Relaxed structures from a DFT study of Rh on Ru's site at the prismatic ⟨a⟩ edge dislocation in Ru (P63/mmc)

They can include metastable forms and reference structures, such as a clean host or a free molecule. Learned potentials proposed many of the starting structures, and made any amorphous part.

The defect in the dipole's cell (RhRu647), relaxed in PBEsol with the first 422 atoms held:
648
Lattice="36.5623 0 0 1.2785 27.9945 0 0 0 8.4954" pbc="T T T"
Ru 19.19 1.385 0.001
Ru 16.396 1.511 0.001
Ru 13.59 1.647 0.001
Ru 35.95 1.571 0.001
Ru 2.203 1.706 0.001
Ru 5.069 1.844 0.001
Ru 10.767 1.772 0.001
Ru 7.897 1.909 0.001
Ru 20.654 3.629 0.001
Ru 23.401 3.554 0.001
Ru 17.89 3.741 0.001
Ru 31.65 3.666 0.001
Ru 34.426 3.784 0.001
Ru 0.657 3.914 0.001
Ru 15.121 3.865 0.001
Ru 12.313 3.998 0.001
Ru 3.474 4.056 0.001
Ru 9.509 4.143 0.001
Ru 6.395 4.243 0.001
Ru 22.066 5.915 0.001
Ru 24.777 5.869 0.001
Ru 27.488 5.876 0.001
Ru 30.207 5.932 0.001
Ru 19.352 6 0.001
Ru 32.933 6.026 0.001
Ru 16.627 6.112 0.001
Ru 35.669 6.143 0.001
Ru 13.882 6.231 0.001
Ru 1.887 6.271 0.001
Ru 4.671 6.44 0
Ru 8.126 6.424 0.002
Ru 11.076 6.373 0.001
Ru 23.445 8.224 0.001
Ru 26.122 8.202 0.002
Ru 28.802 8.229 0.001
Ru 20.774 8.295 0.001
Ru 31.477 8.304 0.001
Ru 18.115 8.397 0.001
Ru 34.137 8.417 0.001
Ru 15.479 8.521 0.001
Ru 36.764 8.554 0.001
Ru 2.775 8.739 0.001
Ru 12.884 8.674 0.001
Ru 5.314 8.927 0
Ru 10.343 8.872 0.001
Ru 7.816 8.973 0
Ru 24.787 10.545 0.002
Ru 27.44 10.544 0.001
Ru 22.142 10.601 0.001
Ru 30.089 10.6 0.002
Ru 19.509 10.702 0.001
Ru 32.725 10.705 0.001
Ru 16.89 10.828 0.001
Ru 35.343 10.842 0.001
Ru 1.378 11.002 0.001
Ru 14.286 10.968 0.001
Ru 11.699 11.111 0
Ru 3.963 11.15 0
Ru 9.12 11.232 0
Ru 6.54 11.268 0
Ru 20.863 13.015 0.002
Ru 18.256 13.143 0.001
Ru 15.657 13.281 0.001
Ru 36.562 13.297 0.001
Ru 2.6 13.446 0.001
Ru 13.059 13.422 0.001
Ru 10.453 13.534 0
Ru 5.211 13.555 0
Ru 7.834 13.588 0
Ru 19.609 15.453 0.001
Ru 17.01 15.596 0.001
Ru 14.404 15.726 0.001
Ru 3.868 15.844 0.001
Ru 11.784 15.834 0.001
Ru 6.508 15.903 0
Ru 9.151 15.898 0
Ru 18.384 17.911 0.001
Ru 15.769 18.034 0.001
Ru 13.133 18.141 0.001
Ru 5.159 18.216 0.001
Ru 7.822 18.243 0
Ru 10.483 18.217 0.001
Ru 17.189 20.329 0.001
Ru 14.523 20.439 0.001
Ru 3.776 20.514 0.001
Ru 11.845 20.524 0.001
Ru 6.469 20.566 0.001
Ru 9.158 20.57 0.001
Ru 15.982 22.708 0.001
Ru 13.249 22.813 0.001
Ru 5.077 22.868 0.001
Ru 7.804 22.904 0.001
Ru 10.526 22.884 0.001
Ru 17.467 24.945 0.001
Ru 3.651 25.136 0.001
Ru 14.694 25.067 0.001
Ru 6.417 25.216 0.001
Ru 9.171 25.229 0.001
Ru 11.925 25.176 0.001
Ru 18.981 27.157 0.001
Ru 16.175 27.292 0.001
Ru 2.173 27.36 0.001
Ru 13.38 27.418 0.001
Ru 4.981 27.483 0.001
Ru 10.567 27.534 0.001
Ru 7.786 27.562 0.001
Ru 17.763 0.703 2.125
Ru 14.957 0.839 2.125
Ru 0.827 0.902 2.125
Ru 3.659 1.037 2.125
Ru 12.157 0.965 2.125
Ru 6.496 1.134 2.125
Ru 9.307 1.102 2.125
Ru 22.014 2.82 2.125
Ru 19.245 2.928 2.125
Ru 16.472 3.05 2.125
Ru 33.07 2.978 2.125
Ru 35.86 3.106 2.125
Ru 2.108 3.243 2.125
Ru 13.678 3.187 2.125
Ru 10.872 3.315 2.124
Ru 4.968 3.399 2.125
Ru 7.934 3.515 2.124
Ru 23.413 5.112 2.125
Ru 26.134 5.093 2.125
Ru 28.861 5.13 2.125
Ru 20.689 5.183 2.125
Ru 31.595 5.213 2.125
Ru 17.957 5.288 2.125
Ru 34.339 5.323 2.125
Ru 0.541 5.446 2.125
Ru 15.217 5.404 2.125
Ru 12.43 5.527 2.125
Ru 3.346 5.568 2.125
Ru 6.318 5.638 2.125
Ru 9.603 5.611 2.124
Ru 24.779 7.427 2.125
Ru 27.469 7.432 2.125
Ru 22.092 7.472 2.125
Ru 30.161 7.484 2.125
Ru 19.414 7.556 2.125
Ru 32.845 7.577 2.125
Ru 16.748 7.666 2.125
Ru 35.508 7.695 2.125
Ru 1.57 7.84 2.125
Ru 14.112 7.795 2.125
Ru 4.108 8.04 2.125
Ru 6.596 8.019 2.122
Ru 11.534 7.96 2.124
Ru 9.025 8.075 2.125
Ru 23.453 9.779 2.125
Ru 26.115 9.755 2.125
Ru 28.778 9.782 2.125
Ru 20.803 9.855 2.125
Ru 31.433 9.858 2.125
Ru 18.169 9.961 2.125
Ru 34.069 9.974 2.125
Ru 15.552 10.085 2.125
Ru 36.681 10.11 2.125
Ru 12.957 10.219 2.124
Ru 2.706 10.267 2.124
Ru 5.28 10.43 2.124
Ru 10.38 10.374 2.124
Ru 7.823 10.495 2.124
Ru 22.152 12.162 2.125
Ru 19.533 12.269 2.125
Ru 16.926 12.399 2.125
Ru 35.298 12.409 2.125
Ru 14.328 12.541 2.125
Ru 1.331 12.571 2.125
Ru 3.927 12.704 2.124
Ru 11.735 12.678 2.124
Ru 6.529 12.803 2.124
Ru 9.135 12.777 2.124
Ru 20.877 14.573 2.125
Ru 18.28 14.714 2.125
Ru 15.679 14.852 2.125
Ru 2.579 14.997 2.124
Ru 13.073 14.981 2.124
Ru 5.198 15.096 2.124
Ru 7.83 15.126 2.124
Ru 10.457 15.081 2.124
Ru 17.046 17.167 2.125
Ru 14.427 17.294 2.125
Ru 3.847 17.399 2.124
Ru 11.796 17.395 2.124
Ru 6.497 17.454 2.124
Ru 9.149 17.451 2.124
Ru 18.457 19.474 2.125
Ru 15.822 19.598 2.125
Ru 13.163 19.7 2.124
Ru 5.136 19.769 2.124
Ru 7.815 19.795 2.124
Ru 10.493 19.772 2.124
Ru 17.312 21.883 2.125
Ru 14.585 21.995 2.125
Ru 3.73 22.066 2.125
Ru 6.45 22.121 2.124
Ru 9.16 22.127 2.124
Ru 11.872 22.081 2.124
Ru 16.049 24.255 2.125
Ru 5.052 24.422 2.124
Ru 10.537 24.442 2.125
Ru 13.284 24.367 2.125
Ru 7.796 24.463 2.124
Ru 17.544 26.485 2.125
Ru 14.748 26.611 2.125
Ru 3.606 26.682 2.125
Ru 11.949 26.733 2.125
Ru 6.4 26.777 2.125
Ru 9.174 26.795 2.124
Ru 19.19 1.385 4.249
Ru 16.396 1.511 4.249
Ru 13.59 1.647 4.249
Ru 35.95 1.571 4.249
Ru 2.203 1.706 4.249
Ru 5.069 1.844 4.248
Ru 10.767 1.772 4.249
Ru 7.897 1.909 4.248
Ru 20.654 3.629 4.249
Ru 23.401 3.554 4.249
Ru 17.89 3.741 4.249
Ru 31.65 3.666 4.249
Ru 34.426 3.784 4.249
Ru 0.657 3.914 4.249
Ru 15.121 3.864 4.249
Ru 12.313 3.998 4.249
Ru 3.474 4.056 4.248
Ru 9.509 4.143 4.249
Ru 6.395 4.243 4.249
Ru 22.066 5.915 4.249
Ru 24.777 5.869 4.249
Ru 27.488 5.876 4.249
Ru 30.207 5.932 4.249
Ru 19.352 6 4.249
Ru 32.933 6.026 4.249
Ru 16.627 6.112 4.249
Ru 35.669 6.143 4.249
Ru 13.882 6.231 4.248
Ru 1.887 6.271 4.248
Ru 4.671 6.439 4.248
Ru 8.126 6.424 4.25
Ru 11.076 6.373 4.249
Ru 23.445 8.224 4.249
Ru 26.122 8.202 4.249
Ru 28.802 8.229 4.249
Ru 20.774 8.295 4.249
Ru 31.477 8.304 4.249
Ru 18.115 8.397 4.249
Ru 34.137 8.417 4.249
Ru 15.479 8.521 4.249
Ru 36.764 8.554 4.249
Ru 2.775 8.739 4.248
Ru 12.884 8.674 4.248
Ru 5.314 8.927 4.248
Ru 10.343 8.872 4.249
Ru 7.816 8.973 4.247
Ru 24.787 10.545 4.249
Ru 27.44 10.544 4.249
Ru 22.142 10.601 4.249
Ru 30.089 10.6 4.249
Ru 19.509 10.702 4.249
Ru 32.725 10.705 4.249
Ru 16.89 10.828 4.249
Ru 35.343 10.842 4.249
Ru 1.378 11.002 4.248
Ru 14.286 10.968 4.249
Ru 11.699 11.111 4.248
Ru 3.963 11.15 4.248
Ru 9.12 11.232 4.248
Ru 6.54 11.268 4.248
Ru 20.863 13.015 4.249
Ru 18.256 13.143 4.249
Ru 15.657 13.281 4.249
Ru 36.562 13.297 4.249
Ru 2.6 13.446 4.248
Ru 13.059 13.422 4.248
Ru 10.453 13.534 4.248
Ru 5.211 13.555 4.248
Ru 7.834 13.588 4.248
Ru 19.609 15.453 4.249
Ru 17.01 15.596 4.249
Ru 14.404 15.726 4.248
Ru 3.868 15.844 4.248
Ru 11.784 15.834 4.248
Ru 6.508 15.903 4.248
Ru 9.151 15.898 4.248
Ru 18.384 17.911 4.249
Ru 15.769 18.034 4.249
Ru 13.133 18.141 4.248
Ru 5.159 18.216 4.248
Ru 7.822 18.243 4.248
Ru 10.483 18.217 4.248
Ru 17.189 20.329 4.249
Ru 14.523 20.439 4.248
Ru 3.776 20.514 4.248
Ru 11.845 20.524 4.248
Ru 6.469 20.566 4.248
Ru 9.158 20.57 4.248
Ru 15.982 22.708 4.249
Ru 13.249 22.813 4.248
Ru 5.077 22.868 4.248
Ru 7.804 22.904 4.248
Ru 10.526 22.884 4.248
Ru 17.467 24.945 4.249
Ru 3.651 25.136 4.249
Ru 14.694 25.067 4.249
Ru 6.417 25.216 4.248
Ru 9.171 25.229 4.248
Ru 11.925 25.176 4.248
Ru 18.981 27.157 4.249
Ru 16.175 27.292 4.249
Ru 2.173 27.36 4.249
Ru 13.38 27.418 4.249
Ru 4.981 27.483 4.249
Ru 10.567 27.534 4.248
Ru 7.786 27.562 4.248
Ru 17.763 0.703 6.373
Ru 14.957 0.839 6.372
Ru 0.827 0.902 6.372
Ru 3.659 1.037 6.372
Ru 12.157 0.965 6.373
Ru 6.496 1.134 6.372
Ru 9.307 1.102 6.372
Ru 22.014 2.82 6.373
Ru 19.245 2.928 6.373
Ru 16.472 3.05 6.373
Ru 33.07 2.978 6.373
Ru 35.86 3.106 6.372
Ru 2.108 3.243 6.372
Ru 13.678 3.187 6.373
Ru 10.872 3.315 6.372
Ru 4.968 3.399 6.372
Ru 7.934 3.515 6.372
Ru 23.413 5.112 6.373
Ru 26.134 5.093 6.373
Ru 28.861 5.13 6.373
Ru 20.689 5.183 6.373
Ru 31.595 5.213 6.373
Ru 17.957 5.288 6.373
Ru 34.339 5.323 6.372
Ru 0.541 5.446 6.372
Ru 15.217 5.404 6.373
Ru 12.43 5.527 6.373
Ru 3.346 5.568 6.373
Ru 6.318 5.638 6.373
Ru 9.602 5.611 6.372
Ru 24.779 7.427 6.373
Ru 27.469 7.432 6.373
Ru 22.092 7.472 6.373
Ru 30.161 7.484 6.373
Ru 19.414 7.556 6.373
Ru 32.845 7.577 6.372
Ru 16.748 7.666 6.373
Ru 35.508 7.695 6.373
Ru 1.57 7.84 6.373
Ru 14.112 7.795 6.372
Ru 4.108 8.04 6.372
Ru 6.596 8.019 6.37
Ru 11.534 7.96 6.372
Ru 9.025 8.075 6.372
Ru 23.453 9.779 6.373
Ru 26.115 9.755 6.373
Ru 28.778 9.782 6.373
Ru 20.803 9.855 6.373
Ru 31.433 9.858 6.373
Ru 18.169 9.961 6.373
Ru 34.069 9.974 6.373
Ru 15.552 10.085 6.372
Ru 36.681 10.11 6.372
Ru 12.957 10.219 6.372
Ru 2.706 10.267 6.372
Ru 5.28 10.43 6.371
Ru 10.38 10.374 6.372
Ru 7.823 10.495 6.371
Ru 22.152 12.162 6.373
Ru 19.533 12.269 6.373
Ru 16.926 12.399 6.372
Ru 35.298 12.409 6.372
Ru 14.328 12.541 6.372
Ru 1.331 12.571 6.372
Ru 3.927 12.704 6.372
Ru 11.735 12.678 6.372
Ru 6.529 12.803 6.371
Ru 9.135 12.777 6.371
Ru 20.877 14.573 6.373
Ru 18.28 14.714 6.372
Ru 15.679 14.852 6.372
Ru 2.579 14.997 6.372
Ru 13.073 14.981 6.372
Ru 5.198 15.096 6.371
Ru 7.83 15.126 6.372
Ru 10.457 15.081 6.371
Ru 17.046 17.167 6.372
Ru 14.427 17.294 6.372
Ru 3.847 17.399 6.372
Ru 11.796 17.395 6.372
Ru 6.497 17.454 6.372
Ru 9.149 17.451 6.372
Ru 18.457 19.474 6.373
Ru 15.822 19.598 6.372
Ru 13.163 19.7 6.372
Ru 5.136 19.769 6.372
Ru 7.815 19.795 6.372
Ru 10.493 19.772 6.372
Ru 17.312 21.883 6.372
Ru 14.585 21.995 6.372
Ru 3.73 22.066 6.372
Ru 6.45 22.121 6.372
Ru 9.16 22.127 6.372
Ru 11.872 22.081 6.372
Ru 16.049 24.255 6.372
Ru 5.052 24.422 6.372
Ru 10.537 24.442 6.372
Ru 13.284 24.367 6.372
Ru 7.796 24.463 6.372
Ru 17.544 26.485 6.372
Ru 14.748 26.611 6.372
Ru 3.606 26.682 6.372
Ru 11.949 26.733 6.372
Ru 6.4 26.777 6.372
Ru 9.174 26.795 6.372
Ru 24.765 1.203 0.002
Ru 27.538 1.22 0.001
Ru 21.984 1.268 0.001
Ru 30.332 1.313 0.002
Ru 33.138 1.439 0.001
Ru 26.142 3.535 0.001
Ru 28.888 3.575 0.002
Ru 23.479 12.916 0.002
Ru 26.106 12.871 0.001
Ru 28.739 12.902 0.002
Ru 31.358 13.001 0.001
Ru 33.965 13.139 0.001
Ru 24.803 15.221 0.002
Ru 27.409 15.195 0.002
Ru 22.202 15.318 0.001
Ru 30.012 15.29 0.002
Ru 32.607 15.427 0.002
Ru 35.201 15.588 0.001
Ru 1.246 15.732 0.001
Ru 26.118 17.506 0.002
Ru 23.559 17.623 0.002
Ru 28.661 17.563 0
Ru 31.233 17.728 0.001
Ru 20.981 17.776 0.002
Ru 33.82 17.886 0
Ru 36.431 18.025 0.001
Ru 2.504 18.14 0.001
Ru 24.917 19.915 0.004
Ru 22.407 20.038 0.002
Ru 19.826 20.2 0.002
Ru 32.374 20.152 0
Ru 34.992 20.303 0
Ru 1.093 20.422 0.002
Ru 24.34 22.385 0.001
Ru 27.535 22.385 0
Ru 21.506 22.47 0.001
Ru 18.722 22.591 0.001
Ru 33.391 22.552 -0.001
Ru 36.16 22.674 0.002
Ru 2.342 22.786 0.001
Ru 28.966 24.576 0.002
Ru 23.07 24.682 0.002
Ru 20.256 24.809 0.001
Ru 31.822 24.754 0
Ru 34.642 24.891 0.002
Ru 37.429 25.021 0.001
Ru 24.623 26.907 0.002
Ru 27.443 26.862 0.001
Ru 21.78 27.031 0.001
Ru 30.271 26.957 0.001
Ru 33.109 27.092 0.002
Ru 35.92 27.227 0.001
Ru 26.153 0.435 2.125
Ru 23.364 0.472 2.125
Ru 28.953 0.512 2.125
Ru 20.558 0.579 2.125
Ru 31.767 0.637 2.125
Ru 34.577 0.77 2.125
Ru 24.77 2.768 2.125
Ru 27.522 2.782 2.125
Ru 30.288 2.861 2.125
Ru 24.786 12.1 2.125
Ru 27.43 12.095 2.125
Ru 30.069 12.155 2.125
Ru 32.691 12.266 2.125
Ru 26.103 14.409 2.126
Ru 28.727 14.442 2.126
Ru 23.484 14.463 2.125
Ru 31.338 14.55 2.125
Ru 33.938 14.7 2.125
Ru 36.535 14.859 2.125
Ru 27.402 16.733 2.126
Ru 24.821 16.767 2.126
Ru 29.976 16.844 2.126
Ru 22.24 16.885 2.125
Ru 19.651 17.028 2.125
Ru 32.559 16.999 2.125
Ru 35.158 17.153 2.125
Ru 1.212 17.294 2.125
Ru 26.132 19.023 2.126
Ru 23.598 19.126 2.125
Ru 28.634 19.066 2.126
Ru 31.17 19.249 2.125
Ru 21.056 19.322 2.125
Ru 33.741 19.439 2.125
Ru 36.364 19.583 2.125
Ru 2.46 19.694 2.125
Ru 22.866 21.628 2.125
Ru 25.779 21.56 2.124
Rh 29.194 21.586 2.125
Ru 32.066 21.713 2.126
Ru 20.055 21.764 2.125
Ru 34.818 21.857 2.125
Ru 1.006 21.971 2.125
Ru 27.475 23.778 2.124
Ru 24.431 23.858 2.125
Ru 30.483 23.928 2.125
Ru 21.622 23.998 2.125
Ru 18.818 24.13 2.125
Ru 33.272 24.086 2.125
Ru 36.075 24.213 2.125
Ru 2.287 24.332 2.125
Ru 26.032 26.098 2.125
Ru 28.87 26.143 2.125
Ru 23.169 26.227 2.125
Ru 20.348 26.348 2.125
Ru 31.722 26.286 2.125
Ru 34.551 26.424 2.125
Ru 37.36 26.558 2.125
Ru 24.765 1.203 4.249
Ru 27.538 1.22 4.249
Ru 21.984 1.268 4.249
Ru 30.332 1.313 4.249
Ru 33.138 1.439 4.249
Ru 26.142 3.535 4.249
Ru 28.888 3.575 4.249
Ru 23.479 12.916 4.249
Ru 26.106 12.871 4.249
Ru 28.739 12.902 4.25
Ru 31.358 13.001 4.249
Ru 33.965 13.139 4.249
Ru 24.803 15.221 4.249
Ru 27.409 15.195 4.249
Ru 22.202 15.318 4.249
Ru 30.012 15.29 4.249
Ru 32.607 15.427 4.249
Ru 35.201 15.588 4.249
Ru 1.246 15.732 4.248
Ru 26.118 17.506 4.25
Ru 23.559 17.623 4.249
Ru 20.981 17.776 4.249
Ru 33.82 17.886 4.25
Ru 36.431 18.025 4.248
Ru 2.505 18.14 4.248
Ru 24.917 19.916 4.246
Ru 22.407 20.038 4.249
Ru 19.826 20.2 4.249
Ru 32.374 20.152 4.249
Ru 34.992 20.303 4.25
Ru 1.093 20.422 4.248
Ru 27.535 22.385 4.248
Ru 21.506 22.47 4.249
Ru 18.722 22.591 4.249
Ru 36.16 22.674 4.248
Ru 2.342 22.786 4.249
Ru 28.966 24.576 4.248
Ru 23.07 24.682 4.249
Ru 20.257 24.81 4.249
Ru 34.641 24.891 4.248
Ru 37.429 25.021 4.249
Ru 24.623 26.907 4.248
Ru 27.443 26.862 4.25
Ru 21.78 27.031 4.249
Ru 30.271 26.957 4.249
Ru 33.109 27.092 4.248
Ru 35.92 27.227 4.249
Ru 28.661 17.563 4.252
Ru 31.233 17.729 4.25
Ru 27.354 19.984 4.257
Ru 29.835 19.963 4.256
Ru 24.341 22.385 4.25
Ru 30.598 22.42 4.26
Ru 33.391 22.552 4.251
Ru 25.962 24.512 4.253
Ru 31.822 24.754 4.251
Ru 26.154 0.436 6.373
Ru 23.365 0.47 6.373
Ru 28.953 0.512 6.373
Ru 20.558 0.579 6.373
Ru 31.766 0.636 6.373
Ru 34.577 0.77 6.373
Ru 24.769 2.768 6.373
Ru 27.523 2.782 6.373
Ru 30.288 2.861 6.373
Ru 24.786 12.099 6.373
Ru 27.429 12.095 6.373
Ru 30.069 12.154 6.373
Ru 32.691 12.266 6.373
Ru 26.103 14.409 6.373
Ru 28.727 14.442 6.373
Ru 23.484 14.463 6.373
Ru 31.338 14.55 6.373
Ru 33.938 14.7 6.373
Ru 36.535 14.859 6.373
Ru 27.399 16.729 6.373
Ru 24.819 16.766 6.373
Ru 29.976 16.843 6.373
Ru 22.24 16.885 6.373
Ru 19.651 17.028 6.373
Ru 32.561 16.996 6.373
Ru 35.159 17.154 6.373
Ru 1.212 17.294 6.372
Ru 26.124 19.022 6.373
Ru 23.596 19.125 6.373
Ru 28.629 19.066 6.373
Ru 21.055 19.322 6.373
Ru 31.167 19.252 6.373
Ru 33.739 19.441 6.373
Ru 36.364 19.582 6.373
Ru 2.461 19.694 6.372
Ru 22.863 21.624 6.372
Ru 25.807 21.564 6.374
Ru 29.202 21.575 6.374
Ru 32.053 21.716 6.373
Ru 20.056 21.764 6.373
Ru 34.826 21.857 6.373
Ru 1.005 21.972 6.372
Ru 27.489 23.768 6.372
Ru 24.429 23.855 6.372
Ru 30.472 23.928 6.373
Ru 21.622 23.998 6.372
Ru 18.818 24.13 6.372
Ru 33.274 24.086 6.373
Ru 36.075 24.213 6.373
Ru 2.288 24.332 6.372
Ru 26.029 26.103 6.373
Ru 28.87 26.143 6.373
Ru 23.17 26.226 6.373
Ru 20.348 26.348 6.372
Ru 31.726 26.29 6.373
Ru 34.551 26.425 6.373
Ru 37.36 26.558 6.373
Ru 27.354 19.984 8.492
Ru 29.835 19.963 8.489
Ru 30.599 22.42 8.485
Ru 25.962 24.512 8.494
